Relaxed surfaces of Mo5S10N3H10 (Pm)

Miller indices refer to the conventional cell with roughly a = 8.5 Å, b = 9.0 Å, c = 5.5 Å, beta = 109.1°. A slab's termination, or an adsorbate's site, needn't be the most stable one. Unless it was free, the lattice is the bulk crystal's, which may come from another functional.

A (010) slab with N2H6 beyond the crystal's formula (46 H, 20 Mo, 14 N and 40 S atoms), relaxed in r2SCAN+rVV10:
120
Lattice="8.5093 0 0 3.6351 10.5549 0 0 0 34.4482" pbc="T T F"
H 10.011 8.518 7.243
H 5.387 4.092 7.346
H 5.616 9.548 7.432
H 10.106 4.907 7.652
H 2.999 8.528 7.928
N 10.567 8.117 7.99
H 10.658 6.476 8.133
N 4.898 9.279 8.097
N 4.873 4.419 8.156
H 3.215 5.048 8.153
N 2.221 5.397 8.284
H 5.451 5.121 8.611
H 4.705 10.112 8.648
H 4.849 3.645 8.822
H 5.353 8.652 8.759
H 10.165 8.452 8.862
H 1.934 5.17 9.241
S 2.105 0.504 11.132
S 7.576 1.56 11.131
S 4.539 2.607 11.129
S 1.484 3.666 11.134
S 6.959 4.728 11.132
S 3.927 5.79 11.142
S 6.354 7.887 11.131
S 3.31 8.952 11.141
S 8.779 9.999 11.13
S 9.382 6.841 11.151
Mo 0.281 0.154 12.667
Mo 5.752 1.201 12.662
Mo 2.715 2.264 12.657
Mo 8.169 3.323 12.669
Mo 5.138 4.366 12.666
Mo 2.1 5.424 12.669
Mo 7.552 6.48 12.674
Mo 4.533 7.55 12.667
Mo 10 8.608 12.675
Mo 6.953 9.646 12.664
S 2.108 0.514 14.192
S 7.572 1.559 14.201
S 4.533 2.603 14.193
S 1.497 3.661 14.193
S 6.951 4.726 14.207
S 3.924 5.79 14.196
S 9.389 6.836 14.202
S 6.349 7.89 14.203
S 3.319 8.948 14.202
S 8.771 10.01 14.202
H 8.552 0.522 16.388
H 8.038 2.997 16.397
H 4.965 4.485 16.398
H 10.346 5.79 16.388
H 9.88 8.283 16.398
H 6.813 9.785 16.398
H 4.604 3.123 17.224
N 8.144 3.58 17.224
N 4.491 4.131 17.224
H 7.348 4.21 17.224
H 9.606 4.519 17.224
H 2.868 4.724 17.224
N 1.913 5.208 17.224
H 6.453 8.423 17.224
N 9.985 8.866 17.224
N 6.339 9.43 17.224
H 9.188 9.495 17.224
H 11.449 9.805 17.224
H 4.711 10.014 17.224
N 3.755 10.494 17.224
H 8.552 0.522 18.06
H 8.038 2.997 18.051
H 4.965 4.485 18.05
H 10.346 5.79 18.06
H 9.88 8.283 18.051
H 6.813 9.785 18.05
S 7.572 1.559 20.247
S 6.951 4.726 20.242
S 9.389 6.836 20.246
S 6.349 7.89 20.246
S 3.319 8.948 20.246
S 8.771 10.01 20.247
S 2.108 0.514 20.256
S 4.533 2.603 20.255
S 1.497 3.661 20.255
S 3.924 5.79 20.252
Mo 0.281 0.154 21.781
Mo 5.752 1.201 21.786
Mo 2.715 2.264 21.791
Mo 8.169 3.323 21.78
Mo 5.138 4.366 21.782
Mo 2.1 5.424 21.779
Mo 7.552 6.48 21.775
Mo 4.533 7.55 21.781
Mo 10 8.608 21.773
Mo 6.953 9.646 21.784
S 2.105 0.504 23.316
S 7.576 1.56 23.317
S 4.539 2.607 23.319
S 1.484 3.666 23.315
S 6.959 4.728 23.316
S 3.927 5.79 23.307
S 9.382 6.841 23.297
S 6.354 7.887 23.318
S 3.31 8.952 23.307
S 8.779 9.999 23.319
H 1.934 5.17 25.207
H 4.849 3.645 25.627
H 10.165 8.452 25.586
H 5.353 8.652 25.689
H 5.451 5.121 25.837
H 4.705 10.112 25.8
N 2.221 5.397 26.164
N 4.873 4.419 26.292
H 3.215 5.048 26.295
H 10.658 6.476 26.316
N 4.898 9.279 26.351
N 10.567 8.117 26.459
H 2.999 8.528 26.52
H 10.106 4.907 26.796
H 5.616 9.548 27.016
H 5.387 4.092 27.102
H 10.011 8.518 27.205

A (010) slab with H4 beyond the crystal's formula (44 H, 20 Mo, 12 N and 40 S atoms), relaxed in r2SCAN+rVV10:
116
Lattice="8.5093 0 0 3.6351 10.5549 0 0 0 34.4482" pbc="T T F"
H 5.206 4.187 7.364
H 10.248 8.734 7.352
H 9.943 4.885 7.65
H 6.913 9.539 7.644
N 4.695 4.518 8.175
H 3.045 5.082 8.174
H 10.405 6.433 8.208
N 10.154 8.15 8.176
N 2.028 5.376 8.31
H 6.841 9.589 8.384
H 5.261 5.241 8.611
H 9.24 8.349 8.575
H 4.694 3.755 8.853
H 10.814 8.511 8.866
H 10.254 5.088 9.255
S 1.978 0.526 11.127
S 7.447 1.588 11.133
S 4.412 2.634 11.128
S 1.355 3.692 11.14
S 6.83 4.756 11.134
S 3.795 5.816 11.145
S 6.226 7.915 11.129
S 3.189 8.98 11.142
S 8.651 10.025 11.133
S 9.25 6.866 11.158
Mo 0.157 0.184 12.665
Mo 5.625 1.23 12.663
Mo 2.588 2.284 12.656
Mo 8.037 3.35 12.671
Mo 5.009 4.393 12.668
Mo 1.972 5.452 12.674
Mo 7.419 6.508 12.678
Mo 4.409 7.575 12.669
Mo 9.874 8.634 12.676
Mo 6.822 9.671 12.666
S 1.98 0.54 14.194
S 7.444 1.585 14.203
S 4.404 2.629 14.193
S 1.369 3.684 14.192
S 6.821 4.753 14.21
S 3.797 5.816 14.199
S 9.259 6.864 14.205
S 6.22 7.918 14.207
S 3.194 8.976 14.2
S 8.644 10.037 14.202
H 8.416 0.544 16.388
H 7.941 3.03 16.398
H 4.882 4.506 16.398
H 10.263 5.814 16.388
H 9.744 8.305 16.398
H 6.682 9.817 16.398
H 4.517 3.145 17.224
N 8.049 3.613 17.224
N 4.406 4.153 17.224
H 7.256 4.246 17.224
H 9.517 4.546 17.224
H 2.781 4.746 17.224
N 1.827 5.231 17.224
H 6.325 8.453 17.224
N 9.852 8.888 17.224
N 6.209 9.46 17.224
H 9.058 9.52 17.224
H 11.316 9.825 17.224
H 4.578 10.04 17.224
N 12.13 10.517 17.224
H 8.416 0.544 18.06
H 7.941 3.03 18.051
H 4.882 4.506 18.05
H 10.263 5.814 18.06
H 9.744 8.305 18.051
H 6.682 9.817 18.05
S 7.444 1.585 20.245
S 6.821 4.753 20.238
S 3.797 5.816 20.249
S 9.259 6.864 20.243
S 6.22 7.918 20.241
S 3.194 8.976 20.248
S 8.644 10.037 20.247
S 1.98 0.54 20.254
S 4.404 2.629 20.255
S 1.369 3.684 20.256
Mo 0.157 0.184 21.783
Mo 5.625 1.23 21.785
Mo 2.588 2.284 21.792
Mo 8.037 3.35 21.777
Mo 5.009 4.393 21.78
Mo 1.972 5.452 21.774
Mo 7.419 6.508 21.77
Mo 4.409 7.575 21.78
Mo 9.874 8.634 21.772
Mo 6.822 9.671 21.783
S 1.978 0.526 23.321
S 7.447 1.588 23.315
S 4.412 2.634 23.32
S 1.355 3.692 23.309
S 6.83 4.756 23.315
S 3.795 5.816 23.304
S 9.25 6.866 23.29
S 6.226 7.915 23.319
S 3.189 8.98 23.306
S 8.651 10.025 23.315
H 10.254 5.088 25.193
H 4.694 3.755 25.595
H 10.814 8.511 25.582
H 5.261 5.241 25.837
H 9.24 8.349 25.873
N 2.028 5.376 26.138
H 6.841 9.589 26.065
H 10.405 6.433 26.24
N 4.695 4.518 26.273
H 3.045 5.082 26.275
N 10.154 8.15 26.272
H 9.943 4.885 26.798
H 6.913 9.539 26.805
H 5.206 4.187 27.084
H 10.248 8.734 27.096

A (010) slab with Mo5S10 beyond the crystal's formula (10 H, 10 Mo, 3 N and 20 S atoms), relaxed in r2SCAN+rVV10:
43
Lattice="5.5817 0 0 -2.7709 8.0456 0 0 0 26.7458" pbc="T T F"
S 1.783 0.093 7.279
S 4.582 1.706 7.278
S 1.792 3.318 7.277
S -0.994 4.924 7.284
S 1.797 6.532 7.287
Mo 5.506 0.099 8.816
Mo 2.717 1.706 8.808
Mo -0.065 3.313 8.817
Mo 2.728 4.92 8.818
Mo -0.065 6.533 8.821
S 1.786 0.107 10.345
S 4.57 1.705 10.343
S 1.799 3.312 10.345
S -0.997 4.918 10.352
S 1.801 6.533 10.351
H -0.136 3.137 12.547
H 0.281 6.526 12.546
H 2.469 7.798 12.537
N 0.183 0.015 13.373
H 0.327 1.076 13.373
N 0.354 2.806 13.373
H 1.269 3.241 13.373
H -0.643 5.481 13.373
N -0.305 6.438 13.373
H -1.669 7.515 13.373
H -0.136 3.137 14.199
H 0.281 6.526 14.199
H 2.469 7.798 14.208
S 1.786 0.107 16.401
S 4.57 1.705 16.403
S 1.799 3.312 16.4
S -0.997 4.918 16.394
S 1.801 6.533 16.395
Mo 5.506 0.099 17.93
Mo 2.717 1.706 17.938
Mo -0.065 3.313 17.929
Mo 2.728 4.92 17.928
Mo -0.065 6.533 17.924
S 1.783 0.093 19.467
S 4.582 1.706 19.468
S 1.792 3.318 19.469
S -0.994 4.924 19.462
S 1.797 6.532 19.458

A (010) slab (40 H, 20 Mo, 12 N and 40 S atoms), relaxed in r2SCAN+rVV10:
112
Lattice="8.5093 0 0 3.6351 10.5549 0 0 0 34.4482" pbc="T T F"
H 5.314 4.202 7.371
H 10.311 8.719 7.357
H 10.042 4.867 7.646
N 4.795 4.525 8.18
H 3.14 5.072 8.177
H 10.492 6.414 8.213
N 10.233 8.132 8.181
N 2.12 5.358 8.311
H 5.352 5.251 8.622
H 9.323 8.321 8.594
H 4.799 3.759 8.856
H 10.897 8.499 8.865
H 1.835 5.063 9.254
S 2.051 0.527 11.127
S 7.52 1.59 11.132
S 4.484 2.636 11.128
S 1.426 3.694 11.14
S 6.902 4.758 11.134
S 3.867 5.818 11.144
S 6.299 7.918 11.127
S 3.261 8.982 11.142
S 8.722 10.027 11.132
S 9.323 6.867 11.158
Mo 0.23 0.187 12.664
Mo 5.697 1.231 12.662
Mo 2.66 2.285 12.656
Mo 8.108 3.352 12.671
Mo 5.082 4.395 12.667
Mo 2.044 5.453 12.674
Mo 7.49 6.511 12.677
Mo 4.483 7.577 12.667
Mo 9.946 8.637 12.675
Mo 6.895 9.673 12.665
S 2.052 0.542 14.194
S 7.516 1.586 14.202
S 4.476 2.631 14.193
S 1.441 3.686 14.193
S 6.893 4.755 14.209
S 3.869 5.819 14.198
S 9.331 6.867 14.204
S 6.292 7.92 14.207
S 3.266 8.978 14.198
S 8.716 10.038 14.201
H 8.512 0.547 16.388
H 7.975 3.019 16.398
H 4.904 4.514 16.398
H 10.281 5.815 16.388
H 9.836 8.313 16.397
H 6.775 9.813 16.398
H 4.545 3.151 17.224
N 8.082 3.602 17.224
N 4.43 4.159 17.224
H 7.286 4.233 17.224
H 9.544 4.543 17.224
H 2.804 4.751 17.224
N 1.849 5.233 17.224
H 6.414 8.45 17.224
N 9.942 8.896 17.224
N 6.301 9.458 17.224
H 9.145 9.526 17.224
H 11.407 9.831 17.224
H 4.67 10.039 17.224
N 3.714 10.52 17.224
H 8.512 0.547 18.06
H 7.975 3.019 18.051
H 4.904 4.514 18.05
H 10.281 5.815 18.06
H 9.836 8.313 18.051
H 6.775 9.813 18.05
S 7.516 1.586 20.246
S 6.893 4.755 20.239
S 3.869 5.819 20.25
S 9.331 6.867 20.244
S 6.292 7.92 20.242
S 3.266 8.978 20.25
S 8.716 10.038 20.247
S 2.052 0.542 20.254
S 4.476 2.631 20.256
S 1.441 3.686 20.255
Mo 0.23 0.187 21.784
Mo 5.697 1.231 21.786
Mo 2.66 2.285 21.792
Mo 8.108 3.352 21.778
Mo 5.082 4.395 21.781
Mo 2.044 5.453 21.774
Mo 7.49 6.511 21.771
Mo 4.483 7.577 21.781
Mo 9.946 8.637 21.774
Mo 6.895 9.673 21.783
S 2.051 0.527 23.321
S 7.52 1.59 23.316
S 4.484 2.636 23.32
S 1.426 3.694 23.308
S 6.902 4.758 23.315
S 3.867 5.818 23.304
S 9.323 6.867 23.29
S 6.299 7.918 23.321
S 3.261 8.982 23.306
S 8.722 10.027 23.316
H 1.835 5.063 25.194
H 4.799 3.759 25.593
H 10.897 8.499 25.584
H 5.352 5.251 25.826
H 9.323 8.321 25.854
N 2.12 5.358 26.137
H 10.492 6.414 26.235
N 4.795 4.525 26.268
H 3.14 5.072 26.271
N 10.233 8.132 26.267
H 10.042 4.867 26.802
H 5.314 4.202 27.077
H 10.311 8.719 27.091

A (010) slab with Mo10S20H4 beyond the crystal's formula (24 H, 20 Mo, 6 N and 40 S atoms), relaxed in r2SCAN+rVV10:
90
Lattice="8.5093 0 0 3.6351 10.5549 0 0 0 32.7763" pbc="T T F"
H 3.822 10.486 6.899
H 8.414 0.277 7.493
S 1.947 0.353 10.296
S 7.415 1.415 10.306
S 4.378 2.466 10.295
S 1.332 3.525 10.296
S 6.803 4.577 10.302
S 3.763 5.63 10.296
S 9.233 6.692 10.305
S 6.195 7.744 10.295
S 3.149 8.801 10.296
S 8.621 9.854 10.302
Mo 0.125 0.001 11.832
Mo 5.586 1.059 11.836
Mo 2.553 2.116 11.826
Mo 8.023 3.175 11.839
Mo 4.978 4.223 11.835
Mo 1.942 5.279 11.833
Mo 7.405 6.337 11.836
Mo 4.37 7.393 11.826
Mo 9.84 8.452 11.839
Mo 6.795 9.5 11.835
S 1.947 0.365 13.361
S 7.415 1.41 13.367
S 4.37 2.461 13.363
S 1.344 3.517 13.363
S 6.798 4.582 13.369
S 3.765 5.642 13.361
S 9.232 6.688 13.368
S 6.188 7.738 13.363
S 3.161 8.795 13.363
S 8.615 9.859 13.369
H 8.377 0.365 15.552
H 7.888 2.849 15.561
H 4.821 4.347 15.562
H 10.196 5.642 15.552
H 9.705 8.126 15.562
H 6.638 9.624 15.562
H 4.46 2.985 16.388
N 7.995 3.432 16.388
N 4.347 3.993 16.388
H 7.2 4.063 16.388
H 9.458 4.37 16.388
H 2.72 4.58 16.388
N 1.764 5.061 16.388
H 6.277 8.262 16.388
N 9.812 8.709 16.388
N 6.165 9.27 16.388
H 9.017 9.34 16.388
H 11.275 9.647 16.388
H 4.537 9.857 16.388
N 3.581 10.338 16.388
H 8.377 0.365 17.224
H 7.888 2.849 17.215
H 4.821 4.347 17.214
H 10.196 5.642 17.224
H 9.705 8.126 17.215
H 6.638 9.624 17.214
S 1.947 0.365 19.415
S 7.415 1.41 19.409
S 4.37 2.461 19.413
S 1.344 3.517 19.413
S 6.798 4.582 19.407
S 3.765 5.642 19.415
S 9.232 6.688 19.409
S 6.188 7.738 19.413
S 3.161 8.795 19.414
S 8.615 9.859 19.407
Mo 0.125 0.001 20.944
Mo 5.586 1.059 20.941
Mo 8.023 3.175 20.937
Mo 4.978 4.223 20.942
Mo 1.942 5.279 20.943
Mo 7.405 6.337 20.941
Mo 9.84 8.452 20.937
Mo 6.795 9.5 20.942
Mo 2.553 2.116 20.95
Mo 4.37 7.393 20.95
S 1.947 0.353 22.481
S 7.415 1.415 22.47
S 4.378 2.466 22.482
S 1.332 3.525 22.48
S 6.803 4.577 22.474
S 3.763 5.63 22.48
S 9.233 6.692 22.471
S 6.195 7.744 22.482
S 3.149 8.801 22.48
S 8.621 9.854 22.474
H 8.414 0.277 25.283
H 3.822 10.486 25.877

A (010) slab with Mo10N2S20H6 beyond the crystal's formula (26 H, 20 Mo, 8 N and 40 S atoms), relaxed in r2SCAN+rVV10:
94
Lattice="8.5093 0 0 3.6351 10.5549 0 0 0 34.4297" pbc="T T F"
N 9.648 8.462 7.907
H 9.928 7.497 8.039
H 8.719 8.552 8.301
H 10.263 9.025 8.482
S 1.949 0.405 11.122
S 7.419 1.466 11.131
S 4.382 2.518 11.121
S 1.336 3.576 11.123
S 6.808 4.629 11.128
S 3.767 5.682 11.121
S 9.236 6.741 11.132
S 6.201 7.795 11.12
S 3.154 8.855 11.122
S 8.624 9.909 11.129
Mo 0.128 0.055 12.66
Mo 5.591 1.112 12.663
Mo 2.557 2.168 12.652
Mo 8.027 3.227 12.665
Mo 4.982 4.275 12.661
Mo 1.946 5.331 12.661
Mo 7.409 6.388 12.662
Mo 4.374 7.445 12.651
Mo 9.843 8.503 12.663
Mo 6.798 9.553 12.661
S 1.951 0.417 14.188
S 7.419 1.463 14.195
S 4.374 2.513 14.19
S 1.348 3.569 14.19
S 6.802 4.634 14.196
S 3.769 5.695 14.187
S 9.236 6.74 14.194
S 6.191 7.79 14.189
S 3.164 8.846 14.187
S 8.62 9.911 14.195
H 8.397 0.415 16.379
H 7.903 2.904 16.388
H 4.839 4.401 16.389
H 10.213 5.695 16.379
H 9.72 8.181 16.388
H 6.658 9.674 16.389
H 4.478 3.039 17.215
N 8.01 3.486 17.215
N 4.365 4.047 17.215
H 7.216 4.118 17.215
H 9.475 4.423 17.215
H 2.737 4.633 17.215
N 1.781 5.113 17.215
H 6.295 8.312 17.215
N 9.828 8.763 17.215
N 6.183 9.32 17.215
H 9.035 9.396 17.215
H 11.294 9.699 17.215
H 4.556 9.907 17.215
N 3.6 10.388 17.215
H 7.903 2.904 18.041
H 4.839 4.401 18.041
H 9.72 8.181 18.042
H 6.658 9.674 18.041
H 8.397 0.415 18.051
H 10.213 5.695 18.051
S 1.951 0.417 20.242
S 7.419 1.463 20.235
S 4.374 2.513 20.24
S 1.348 3.569 20.24
S 6.802 4.634 20.234
S 3.769 5.695 20.243
S 9.236 6.74 20.235
S 6.191 7.79 20.241
S 3.164 8.846 20.243
S 8.62 9.911 20.235
Mo 0.128 0.055 21.77
Mo 5.591 1.112 21.767
Mo 2.557 2.168 21.777
Mo 8.027 3.227 21.764
Mo 4.982 4.275 21.769
Mo 1.946 5.331 21.769
Mo 7.409 6.388 21.768
Mo 4.374 7.445 21.779
Mo 9.843 8.503 21.767
Mo 6.798 9.553 21.769
S 1.949 0.405 23.308
S 7.419 1.466 23.298
S 4.382 2.518 23.309
S 1.336 3.576 23.307
S 6.808 4.629 23.302
S 3.767 5.682 23.308
S 9.236 6.741 23.298
S 6.201 7.795 23.31
S 3.154 8.855 23.307
S 8.624 9.909 23.3
H 10.263 9.025 25.948
H 8.719 8.552 26.129
H 9.928 7.497 26.391
N 9.648 8.462 26.523

A (010) slab with Mo10N2S20H6 beyond the crystal's formula (26 H, 20 Mo, 8 N and 40 S atoms), relaxed in r2SCAN+rVV10:
94
Lattice="8.5224 0 0 -3.6818 10.5387 0 0 0 32.7763" pbc="T T F"
N 6.123 2.237 7.104
H 5.484 1.552 7.49
H 7.039 2.027 7.482
H 5.85 3.137 7.481
S 6.742 0.493 10.305
S 1.262 1.544 10.296
S 4.301 2.6 10.303
S -1.182 3.655 10.297
S 1.864 4.709 10.295
S 4.901 5.764 10.305
S -0.578 6.813 10.296
S 2.461 7.868 10.302
S -3.024 8.923 10.296
S 0.024 9.979 10.294
Mo 0.05 0.14 11.834
Mo 3.088 1.19 11.835
Mo 6.128 2.253 11.837
Mo 0.648 3.304 11.827
Mo 3.684 4.354 11.836
Mo -1.791 5.41 11.834
Mo 1.247 6.46 11.835
Mo 4.287 7.523 11.839
Mo -1.193 8.573 11.825
Mo 1.844 9.622 11.836
S 6.743 0.492 13.368
S 1.257 1.554 13.361
S 4.296 2.599 13.369
S -1.17 3.655 13.363
S 1.861 4.7 13.364
S 4.902 5.761 13.368
S -0.584 6.824 13.361
S 2.454 7.869 13.37
S -3.01 8.925 13.363
S 0.02 9.969 13.363
H 8.157 0.274 15.552
H 2.899 1.197 15.562
H 6.23 1.92 15.561
H 6.316 5.542 15.552
H 1.057 6.468 15.562
H 4.389 7.19 15.562
H 1.104 0.079 16.388
N 2.746 0.625 16.388
H 4.939 2.449 16.388
N 5.954 2.444 16.388
H 6.524 4.087 16.388
N -1.786 5.133 16.388
H 1.617 5.175 16.388
H -0.737 5.348 16.388
N 0.904 5.896 16.388
H 3.098 7.718 16.388
N 4.112 7.714 16.388
H 4.683 9.357 16.388
N -3.627 10.404 16.388
H -0.224 10.442 16.388
H 8.157 0.274 17.224
H 2.899 1.197 17.214
H 6.23 1.92 17.215
H 6.316 5.542 17.224
H 1.057 6.468 17.214
H 4.389 7.19 17.215
S 6.743 0.492 19.409
S 1.257 1.554 19.415
S 4.296 2.599 19.407
S -1.17 3.655 19.414
S 1.861 4.7 19.412
S 4.902 5.761 19.408
S -0.584 6.824 19.415
S 2.454 7.869 19.407
S -3.01 8.925 19.413
S 0.02 9.969 19.414
Mo 0.05 0.14 20.943
Mo 3.088 1.19 20.941
Mo 6.128 2.253 20.939
Mo 0.648 3.304 20.95
Mo 3.684 4.354 20.94
Mo -1.791 5.41 20.942
Mo 1.247 6.46 20.941
Mo 4.287 7.523 20.938
Mo 1.844 9.622 20.94
Mo -1.193 8.573 20.951
S 6.742 0.493 22.471
S 1.262 1.544 22.481
S 4.301 2.6 22.474
S -1.182 3.655 22.479
S 1.864 4.709 22.481
S 4.901 5.764 22.471
S -0.578 6.813 22.48
S 2.461 7.868 22.474
S -3.024 8.923 22.48
S 0.024 9.979 22.482
H 5.484 1.552 25.286
H 7.039 2.027 25.295
H 5.85 3.137 25.295
N 6.123 2.237 25.673
